Relaxed structures: P-62m TaN(11-20) on P4/nmm NaMgAs(001)

3 cells of TaN(11-20) on 4 of NaMgAs(001), with [1-100] along [100]; the film is strained by +0.2% and −2.9% in the plane and +1.4% along its normal. The learned potential PET-MAD placed the film on the substrate, for up to three pairs of terminations. DFT then relaxed up to 6 Å on each side of the interface, with the rest of the substrate held and the rest of the film rigid, and the same atoms of each slab alone.

The interface (24 As, 24 Mg, 45 N, 24 Na and 45 Ta atoms), relaxed in r2SCAN+rVV10:
162
Lattice="8.7307 0 0 0 8.7307 0 0 0 46.08" pbc="T T F"
Na 4.359 2.186 6.505
Na 8.724 2.186 6.505
Na 4.359 6.552 6.505
Na 8.724 6.552 6.505
As 2.172 0.003 7.425
As 6.537 0.003 7.425
As 2.172 4.369 7.425
As 6.537 4.369 7.425
Mg 4.353 -0.001 8.983
Mg 8.718 -0.001 8.983
Mg 2.173 2.184 8.985
Mg 6.538 2.184 8.985
Mg 4.353 4.365 8.983
Mg 8.718 4.365 8.983
Mg 2.173 6.549 8.985
Mg 6.538 6.549 8.985
As 4.358 2.185 10.513
As 8.723 2.185 10.513
As 4.358 6.55 10.513
As 8.723 6.55 10.513
Na 2.183 0 11.527
Na 6.548 0 11.527
Na 2.183 4.365 11.527
Na 6.548 4.365 11.527
Na 0 2.183 13.436
Na 4.365 2.183 13.436
Na 0 6.548 13.436
Na 4.365 6.548 13.436
As 2.183 0 14.481
As 6.548 0 14.481
As 2.183 4.365 14.481
As 6.548 4.365 14.481
Mg 0 0 16.024
Mg 4.365 0 16.024
Mg 2.183 2.183 16.024
Mg 6.548 2.183 16.024
Mg 0 4.365 16.024
Mg 4.365 4.365 16.024
Mg 2.183 6.548 16.024
Mg 6.548 6.548 16.024
As 0 2.183 17.566
As 4.365 2.183 17.566
As 0 6.548 17.566
As 4.365 6.548 17.566
Na 2.183 0 18.611
Na 6.548 0 18.611
Na 2.183 4.365 18.611
Na 6.548 4.365 18.611
Na 0 2.183 20.52
Na 4.365 2.183 20.52
Na 0 6.548 20.52
Na 4.365 6.548 20.52
As 2.204 4.357 21.503
As 6.52 4.358 21.502
As 2.189 8.721 21.492
As 6.538 8.721 21.492
Mg 8.727 4.357 23.018
Mg 8.729 8.72 23.02
Mg 2.2 2.178 23.061
Mg 6.525 2.178 23.058
Mg 4.362 4.358 23.143
Mg 2.2 6.533 23.066
Mg 6.525 6.533 23.065
Mg 4.363 8.722 23.065
As 8.727 2.167 24.519
As 8.727 6.541 24.522
As 4.363 2.152 24.598
As 4.363 6.563 24.6
Na 2.149 8.716 25.681
Na 6.596 8.716 25.672
Na 1.88 4.322 25.871
Na 6.813 4.311 25.87
N 1.668 2.837 27.967
N 6.996 2.834 27.964
N 1.666 5.7 27.967
N 6.998 5.696 27.965
N 1.657 8.636 27.961
N 7.007 8.632 27.96
N 4.331 2.818 28.404
N 4.332 5.715 28.399
N 4.331 8.634 28.353
Ta 2.838 1.367 28.869
Ta 5.826 1.363 28.866
Ta 8.697 2.811 28.931
Ta 2.849 4.269 28.917
Ta 5.815 4.264 28.915
Ta 8.697 5.724 28.934
Ta 2.837 7.172 28.863
Ta 5.827 7.168 28.86
Ta 8.697 8.632 28.935
N 2.614 2.808 30.53
N 6.05 2.801 30.528
N 2.615 5.733 30.528
N 6.05 5.726 30.526
N 2.619 8.635 30.513
N 6.045 8.628 30.512
N 8.697 2.811 30.987
N 8.697 5.723 30.988
N 8.697 8.632 30.989
Ta 7.23 1.349 31.542
Ta 1.434 1.361 31.543
Ta 1.431 4.272 31.549
Ta 7.233 4.261 31.548
Ta 1.434 7.184 31.542
Ta 7.229 7.173 31.541
Ta 4.332 2.808 31.564
Ta 4.332 5.724 31.564
Ta 4.332 8.632 31.559
N 1.665 2.826 33.126
N 6.999 2.797 33.126
N 1.665 5.737 33.126
N 6.999 5.707 33.126
N 1.665 8.647 33.126
N 6.999 8.617 33.126
N 4.332 2.811 33.618
N 4.332 5.721 33.618
N 4.332 8.631 33.618
Ta 2.867 1.357 34.179
Ta 5.795 1.357 34.178
Ta 8.696 2.812 34.209
Ta 2.867 4.268 34.179
Ta 5.795 4.267 34.178
Ta 8.696 5.722 34.209
Ta 2.867 7.178 34.179
Ta 5.795 7.177 34.178
Ta 8.696 8.633 34.209
N 2.691 2.809 35.805
N 5.976 2.809 35.807
N 2.691 5.719 35.805
N 5.976 5.719 35.807
N 2.691 8.63 35.805
N 5.976 8.63 35.807
N 8.698 2.81 36.208
N 8.698 5.72 36.208
N 8.698 8.63 36.208
Ta 1.427 1.356 36.764
Ta 7.24 1.355 36.768
Ta 1.427 4.266 36.764
Ta 7.24 4.265 36.768
Ta 1.427 7.177 36.764
Ta 7.24 7.175 36.768
Ta 4.331 2.806 36.972
Ta 4.331 5.716 36.972
Ta 4.331 8.627 36.972
N 1.522 2.808 38.361
N 7.158 2.808 38.376
N 1.522 5.719 38.361
N 7.158 5.718 38.376
N 1.522 8.629 38.361
N 7.158 8.628 38.376
Ta 2.837 1.353 39.291
Ta 5.849 1.353 39.305
N 4.349 2.81 39.309
Ta 2.837 4.264 39.291
Ta 5.849 4.263 39.305
N 4.349 5.72 39.309
Ta 2.837 7.174 39.291
Ta 5.849 7.174 39.305
N 4.349 8.63 39.309
Ta 8.713 2.806 39.624
Ta 8.713 5.716 39.624
Ta 8.713 8.627 39.624

The strained slab of P-62m TaN(11-20) alone (45 N and 45 Ta atoms), relaxed in r2SCAN+rVV10:
90
Lattice="8.7307 0 0 0 8.7307 0 0 0 25.6" pbc="T T F"
N 1.646 2.807 7
N 7.013 2.803 7
N 1.646 5.717 7
N 7.013 5.713 7
N 1.646 8.627 7
N 7.013 8.623 7
N 4.33 2.805 7.392
N 4.33 5.715 7.392
N 4.33 8.625 7.392
Ta 5.831 1.348 7.858
Ta 2.829 1.352 7.858
Ta 8.695 2.805 7.949
Ta 2.829 4.262 7.858
Ta 5.831 4.258 7.858
Ta 8.695 5.715 7.949
Ta 2.829 7.172 7.858
Ta 5.831 7.168 7.858
Ta 8.695 8.626 7.949
N 2.625 2.809 9.534
N 6.035 2.801 9.535
N 2.624 5.719 9.534
N 6.035 5.711 9.535
N 2.625 8.629 9.534
N 6.035 8.622 9.535
N 8.695 2.805 10.011
N 8.695 5.715 10.011
N 8.695 8.626 10.011
Ta 7.225 1.344 10.561
Ta 1.434 1.356 10.562
Ta 4.33 2.805 10.586
Ta 1.434 4.266 10.562
Ta 7.225 4.254 10.561
Ta 4.33 5.715 10.586
Ta 1.434 7.176 10.562
Ta 7.225 7.165 10.561
Ta 4.329 8.625 10.586
N 1.663 2.82 12.142
N 6.997 2.79 12.142
N 1.663 5.73 12.142
N 6.997 5.701 12.142
N 1.663 8.64 12.142
N 6.997 8.611 12.142
N 4.33 2.804 12.634
N 4.33 5.714 12.634
N 4.33 8.625 12.634
Ta 2.865 1.351 13.195
Ta 5.793 1.35 13.194
Ta 8.694 2.805 13.225
Ta 2.865 4.261 13.195
Ta 5.793 4.26 13.194
Ta 8.694 5.716 13.225
Ta 2.865 7.171 13.195
Ta 5.793 7.171 13.194
Ta 8.694 8.626 13.225
N 2.689 2.803 14.821
N 5.974 2.803 14.823
N 2.689 5.713 14.821
N 5.974 5.713 14.823
N 2.689 8.623 14.821
N 5.974 8.623 14.823
N 8.696 2.803 15.224
N 8.696 5.714 15.224
N 8.696 8.624 15.224
Ta 1.425 1.35 15.78
Ta 7.238 1.348 15.785
Ta 1.425 4.26 15.78
Ta 7.238 4.259 15.785
Ta 1.425 7.17 15.78
Ta 7.238 7.169 15.785
Ta 4.329 2.8 15.988
Ta 4.329 5.71 15.988
Ta 4.329 8.62 15.988
N 1.52 2.802 17.377
N 7.155 2.801 17.392
N 1.52 5.712 17.377
N 7.155 5.711 17.392
N 1.52 8.622 17.377
N 7.155 8.622 17.392
Ta 2.834 1.347 18.308
Ta 5.846 1.347 18.321
N 4.347 2.804 18.325
Ta 2.834 4.257 18.308
Ta 5.846 4.257 18.321
N 4.347 5.714 18.325
Ta 2.834 7.167 18.308
Ta 5.846 7.167 18.321
N 4.347 8.624 18.325
Ta 8.711 2.8 18.64
Ta 8.711 5.71 18.64
Ta 8.711 8.62 18.64
